Relaxed structures from a DFT study of the reaction Cl* + SiMe3* → SiMe3Cl (ligand's removal by a reducing agent's fragment; following SiMe3Cl → SiMe3* + Cl*; the grafted Si is bonded to three Mo of the surface) on bare Mo(110)

They can include metastable forms and reference structures, such as a clean host or a free molecule. Learned potentials proposed many of the starting structures, and made any amorphous part.

A slab (C3ClH9Mo64Si), relaxed in r2SCAN+rVV10 with the first 32 atoms held:
78
Lattice="10.8912 0 0 -3.6304 10.2683 0 0 0 22.5" pbc="T T F"
Mo 0.908 1.284 6
Mo 3.63 1.284 6
Mo 6.353 1.284 6
Mo 9.076 1.284 6
Mo 0 3.851 6
Mo 2.723 3.851 6
Mo 5.446 3.851 6
Mo 8.168 3.851 6
Mo -0.908 6.418 6
Mo 1.815 6.418 6
Mo 4.538 6.418 6
Mo 7.261 6.418 6
Mo -1.815 8.985 6
Mo 0.908 8.985 6
Mo 3.63 8.985 6
Mo 6.353 8.985 6
Mo 0 0 8.223
Mo 2.723 0 8.223
Mo 5.446 0 8.223
Mo 8.168 0 8.223
Mo -0.908 2.567 8.223
Mo 1.815 2.567 8.223
Mo 4.538 2.567 8.223
Mo 7.261 2.567 8.223
Mo -1.815 5.134 8.223
Mo 0.908 5.134 8.223
Mo 3.63 5.134 8.223
Mo 6.353 5.134 8.223
Mo -2.723 7.701 8.223
Mo 0 7.701 8.223
Mo 2.723 7.701 8.223
Mo 5.446 7.701 8.223
Mo 3.629 1.28 10.443
Mo 6.346 1.286 10.445
Mo 8.163 3.858 10.444
Mo -0.908 6.419 10.441
Mo 1.814 6.418 10.447
Mo 7.277 6.42 10.44
Mo 0.908 8.984 10.441
Mo 3.627 8.984 10.449
Mo 0.911 1.276 10.458
Mo 9.085 1.28 10.452
Mo 0.007 3.848 10.453
Mo 2.731 3.846 10.47
Mo 5.446 3.853 10.469
Mo 4.548 6.413 10.473
Mo -1.824 8.984 10.458
Mo 6.354 8.982 10.457
Mo 5.436 0.022 12.586
Mo 8.145 0.003 12.561
Mo 4.599 2.543 12.613
Mo 7.324 2.528 12.585
Mo 9.959 2.591 12.553
Mo 6.385 5.112 12.627
Mo 9.057 5.134 12.589
Mo 0.897 5.15 12.569
Mo 3.567 5.194 12.613
Mo -2.71 7.682 12.573
Mo 0.003 7.7 12.577
Mo 2.733 7.7 12.587
Mo 5.443 7.709 12.573
Mo -0.898 10.256 12.592
Mo 1.809 2.568 12.675
Mo -3.621 10.242 12.703
Cl 4.87 4.255 14.533
H 1.722 3.527 14.577
H 6.305 10.105 14.589
Si 1.563 0.826 14.793
C 10.718 0.197 15.314
C 1.654 2.671 15.305
H 3.761 0.317 15.887
H 10.203 0.993 15.856
H 2.55 2.795 15.918
H 0.766 2.919 15.89
H -0.915 9.16 15.901
H 7.23 9.601 15.967
C -0.897 10.245 16.018
H 2.412 0.223 17.036

A slab (C3ClH9Mo64Si), relaxed in r2SCAN+rVV10 with the first 32 atoms held:
78
Lattice="10.8912 0 0 -3.6304 10.2683 0 0 0 22.5" pbc="T T F"
Mo 0.908 1.284 6
Mo 3.63 1.284 6
Mo 6.353 1.284 6
Mo 9.076 1.284 6
Mo 0 3.851 6
Mo 2.723 3.851 6
Mo 5.446 3.851 6
Mo 8.168 3.851 6
Mo -0.908 6.418 6
Mo 1.815 6.418 6
Mo 4.538 6.418 6
Mo 7.261 6.418 6
Mo -1.815 8.985 6
Mo 0.908 8.985 6
Mo 3.63 8.985 6
Mo 6.353 8.985 6
Mo 0 0 8.223
Mo 2.723 0 8.223
Mo 5.446 0 8.223
Mo 8.168 0 8.223
Mo -0.908 2.567 8.223
Mo 1.815 2.567 8.223
Mo 4.538 2.567 8.223
Mo 7.261 2.567 8.223
Mo -1.815 5.134 8.223
Mo 0.908 5.134 8.223
Mo 3.63 5.134 8.223
Mo 6.353 5.134 8.223
Mo -2.723 7.701 8.223
Mo 0 7.701 8.223
Mo 2.723 7.701 8.223
Mo 5.446 7.701 8.223
Mo 9.075 1.288 10.448
Mo -0.002 3.849 10.449
Mo 2.723 3.849 10.446
Mo 8.176 3.86 10.434
Mo -0.907 6.418 10.448
Mo 0.902 8.971 10.428
Mo 6.353 8.988 10.445
Mo 0.912 1.284 10.455
Mo 3.641 1.28 10.468
Mo 6.35 1.285 10.457
Mo 5.442 3.852 10.482
Mo 1.821 6.415 10.456
Mo 4.549 6.408 10.463
Mo 7.253 6.424 10.47
Mo -1.814 8.982 10.461
Mo 3.627 8.98 10.455
Mo 0.007 0.007 12.58
Mo 7.289 2.527 12.595
Mo 1.817 2.552 12.58
Mo 4.471 2.59 12.618
Mo 9.97 2.564 12.584
Mo -1.792 5.135 12.57
Mo 0.887 5.137 12.563
Mo 6.396 5.13 12.648
Mo -2.682 7.702 12.58
Mo 0.001 7.707 12.592
Mo 2.688 7.743 12.551
Mo 4.593 10.247 12.559
Mo -0.918 10.261 12.584
Mo 1.835 10.251 12.62
Mo 3.608 5.108 12.687
Mo 5.453 7.734 12.677
Cl 5.8 1.675 14.537
H 7.201 4.531 14.697
H 2.719 4.848 14.655
Si 5.08 6.053 14.714
H 5.43 8.669 14.671
C 6.537 5.057 15.426
C 3.462 5.294 15.369
C 5.208 7.83 15.383
H 2.888 6.055 15.901
H 4.271 8.119 15.862
H 3.699 4.463 16.037
H 7.208 5.716 15.979
H 6.17 4.255 16.072
H 6.031 7.885 16.1

A slab (C3ClH9Mo64Si), relaxed in r2SCAN+rVV10 with the first 32 atoms held:
78
Lattice="10.8912 0 0 -3.6304 10.2683 0 0 0 22.5" pbc="T T F"
Mo 0.908 1.284 6
Mo 3.63 1.284 6
Mo 6.353 1.284 6
Mo 9.076 1.284 6
Mo 0 3.851 6
Mo 2.723 3.851 6
Mo 5.446 3.851 6
Mo 8.168 3.851 6
Mo -0.908 6.418 6
Mo 1.815 6.418 6
Mo 4.538 6.418 6
Mo 7.261 6.418 6
Mo -1.815 8.985 6
Mo 0.908 8.985 6
Mo 3.63 8.985 6
Mo 6.353 8.985 6
Mo 0 0 8.223
Mo 2.723 0 8.223
Mo 5.446 0 8.223
Mo 8.168 0 8.223
Mo -0.908 2.567 8.223
Mo 1.815 2.567 8.223
Mo 4.538 2.567 8.223
Mo 7.261 2.567 8.223
Mo -1.815 5.134 8.223
Mo 0.908 5.134 8.223
Mo 3.63 5.134 8.223
Mo 6.353 5.134 8.223
Mo -2.723 7.701 8.223
Mo 0 7.701 8.223
Mo 2.723 7.701 8.223
Mo 5.446 7.701 8.223
Mo 3.629 1.281 10.443
Mo 6.346 1.286 10.444
Mo 8.163 3.858 10.445
Mo -0.908 6.418 10.441
Mo 1.814 6.418 10.448
Mo 7.277 6.421 10.44
Mo 0.908 8.984 10.441
Mo 3.627 8.983 10.449
Mo 0.911 1.276 10.458
Mo 9.086 1.279 10.452
Mo 0.007 3.847 10.453
Mo 2.731 3.847 10.469
Mo 5.446 3.853 10.47
Mo 4.548 6.412 10.473
Mo -1.824 8.984 10.458
Mo 6.354 8.981 10.457
Mo 5.437 0.022 12.586
Mo 8.145 0.002 12.561
Mo 4.598 2.543 12.613
Mo 7.324 2.527 12.585
Mo 9.959 2.59 12.552
Mo 0.898 5.15 12.569
Mo 6.384 5.112 12.629
Mo 9.057 5.134 12.588
Mo 3.568 5.193 12.613
Mo -2.71 7.683 12.573
Mo 0.004 7.701 12.578
Mo 2.734 7.699 12.586
Mo 5.444 7.707 12.573
Mo -0.897 10.256 12.593
Mo 1.81 2.568 12.676
Mo -3.621 10.244 12.704
Cl 4.871 4.253 14.534
H 1.715 3.526 14.574
H 6.292 10.141 14.585
Si 1.564 0.824 14.793
C 10.722 0.187 15.313
C 1.653 2.67 15.303
H 3.761 0.314 15.892
H 10.225 0.97 15.891
H 2.55 2.797 15.913
H 0.767 2.916 15.891
H -0.923 9.161 15.912
H 7.23 9.567 15.933
C -0.9 10.246 16.024
H 2.411 0.23 17.041

A slab (C3ClH9Mo64Si), relaxed in r2SCAN+rVV10 with the first 32 atoms held:
78
Lattice="10.8912 0 0 -3.6304 10.2683 0 0 0 22.5" pbc="T T F"
Mo 0.908 1.284 6
Mo 3.63 1.284 6
Mo 6.353 1.284 6
Mo 9.076 1.284 6
Mo 0 3.851 6
Mo 2.723 3.851 6
Mo 5.446 3.851 6
Mo 8.168 3.851 6
Mo -0.908 6.418 6
Mo 1.815 6.418 6
Mo 4.538 6.418 6
Mo 7.261 6.418 6
Mo -1.815 8.985 6
Mo 0.908 8.985 6
Mo 3.63 8.985 6
Mo 6.353 8.985 6
Mo 0 0 8.223
Mo 2.723 0 8.223
Mo 5.446 0 8.223
Mo 8.168 0 8.223
Mo -0.908 2.567 8.223
Mo 1.815 2.567 8.223
Mo 4.538 2.567 8.223
Mo 7.261 2.567 8.223
Mo -1.815 5.134 8.223
Mo 0.908 5.134 8.223
Mo 3.63 5.134 8.223
Mo 6.353 5.134 8.223
Mo -2.723 7.701 8.223
Mo 0 7.701 8.223
Mo 2.723 7.701 8.223
Mo 5.446 7.701 8.223
Mo 0.914 1.276 10.444
Mo 2.73 3.848 10.444
Mo 5.447 3.853 10.442
Mo 1.819 6.42 10.449
Mo 4.538 6.418 10.442
Mo -1.831 8.982 10.44
Mo 3.632 8.985 10.447
Mo 6.354 8.984 10.441
Mo 3.63 1.281 10.469
Mo 6.346 1.288 10.469
Mo 9.069 1.287 10.453
Mo -0.01 3.855 10.452
Mo 8.165 3.858 10.457
Mo -0.908 6.421 10.457
Mo 7.27 6.418 10.458
Mo 0.898 8.99 10.473
Mo 0.019 0 12.588
Mo 2.692 0.021 12.626
Mo -0.884 2.544 12.553
Mo 1.753 2.608 12.584
Mo 4.478 2.591 12.613
Mo 0.931 5.132 12.561
Mo 3.639 5.112 12.586
Mo 6.343 5.146 12.594
Mo 0.002 7.695 12.572
Mo 2.711 7.705 12.587
Mo 5.442 7.702 12.576
Mo 8.156 7.719 12.573
Mo 1.878 10.21 12.614
Mo 4.547 10.253 12.568
Mo 7.266 2.567 12.676
Mo -1.824 5.16 12.705
Cl 4.203 0.881 14.534
H 7.365 1.608 14.574
H -0.851 5.277 14.585
Si 7.512 4.309 14.794
C 7.422 2.463 15.303
C -1.643 4.94 15.313
H 8.307 2.218 15.895
H 6.523 2.334 15.91
H -1.137 4.15 15.871
H 5.32 4.819 15.898
H 6.371 6.241 15.915
C 6.35 5.156 16.028
H -1.781 5.816 15.95
H 6.672 4.904 17.044

A slab (C3ClH9Mo64Si), relaxed in r2SCAN+rVV10 with the first 32 atoms held:
78
Lattice="10.8912 0 0 -3.6304 10.2683 0 0 0 25" pbc="T T F"
Mo 0.908 1.284 6
Mo 3.63 1.284 6
Mo 6.353 1.284 6
Mo 9.076 1.284 6
Mo 0 3.851 6
Mo 2.723 3.851 6
Mo 5.446 3.851 6
Mo 8.168 3.851 6
Mo -0.908 6.418 6
Mo 1.815 6.418 6
Mo 4.538 6.418 6
Mo 7.261 6.418 6
Mo -1.815 8.985 6
Mo 0.908 8.985 6
Mo 3.63 8.985 6
Mo 6.353 8.985 6
Mo 0 0 8.223
Mo 2.723 0 8.223
Mo 5.446 0 8.223
Mo 8.168 0 8.223
Mo -0.908 2.567 8.223
Mo 1.815 2.567 8.223
Mo 4.538 2.567 8.223
Mo 7.261 2.567 8.223
Mo -1.815 5.134 8.223
Mo 0.908 5.134 8.223
Mo 3.63 5.134 8.223
Mo 6.353 5.134 8.223
Mo -2.723 7.701 8.223
Mo 0 7.701 8.223
Mo 2.723 7.701 8.223
Mo 5.446 7.701 8.223
Mo 0.914 1.276 10.444
Mo 2.73 3.848 10.444
Mo 5.447 3.853 10.443
Mo 1.819 6.42 10.449
Mo 4.538 6.418 10.442
Mo -1.831 8.982 10.441
Mo 3.632 8.985 10.447
Mo 6.354 8.984 10.441
Mo 3.63 1.281 10.47
Mo 6.346 1.288 10.47
Mo 9.069 1.287 10.453
Mo -0.01 3.855 10.452
Mo 8.165 3.858 10.457
Mo -0.908 6.421 10.457
Mo 7.27 6.418 10.458
Mo 0.898 8.99 10.473
Mo 0.019 0 12.589
Mo 2.692 0.02 12.627
Mo -0.883 2.544 12.553
Mo 1.753 2.607 12.583
Mo 4.478 2.591 12.613
Mo 0.931 5.133 12.561
Mo 3.639 5.112 12.587
Mo 6.344 5.147 12.594
Mo 0.002 7.695 12.572
Mo 2.712 7.705 12.587
Mo 5.442 7.703 12.576
Mo 8.156 7.719 12.573
Mo 1.877 10.21 12.614
Mo 4.548 10.253 12.569
Mo 7.267 2.566 12.676
Mo -1.824 5.16 12.706
Cl 4.204 0.882 14.535
H 7.369 1.608 14.576
H -0.848 5.272 14.585
Si 7.513 4.31 14.794
C 7.421 2.465 15.305
C -1.642 4.941 15.312
H 8.304 2.222 15.9
H 6.52 2.335 15.908
H -1.139 4.152 15.876
H 5.319 4.823 15.895
H -1.779 5.821 15.945
H 6.373 6.244 15.912
C 6.349 5.159 16.025
H 6.67 4.907 17.042
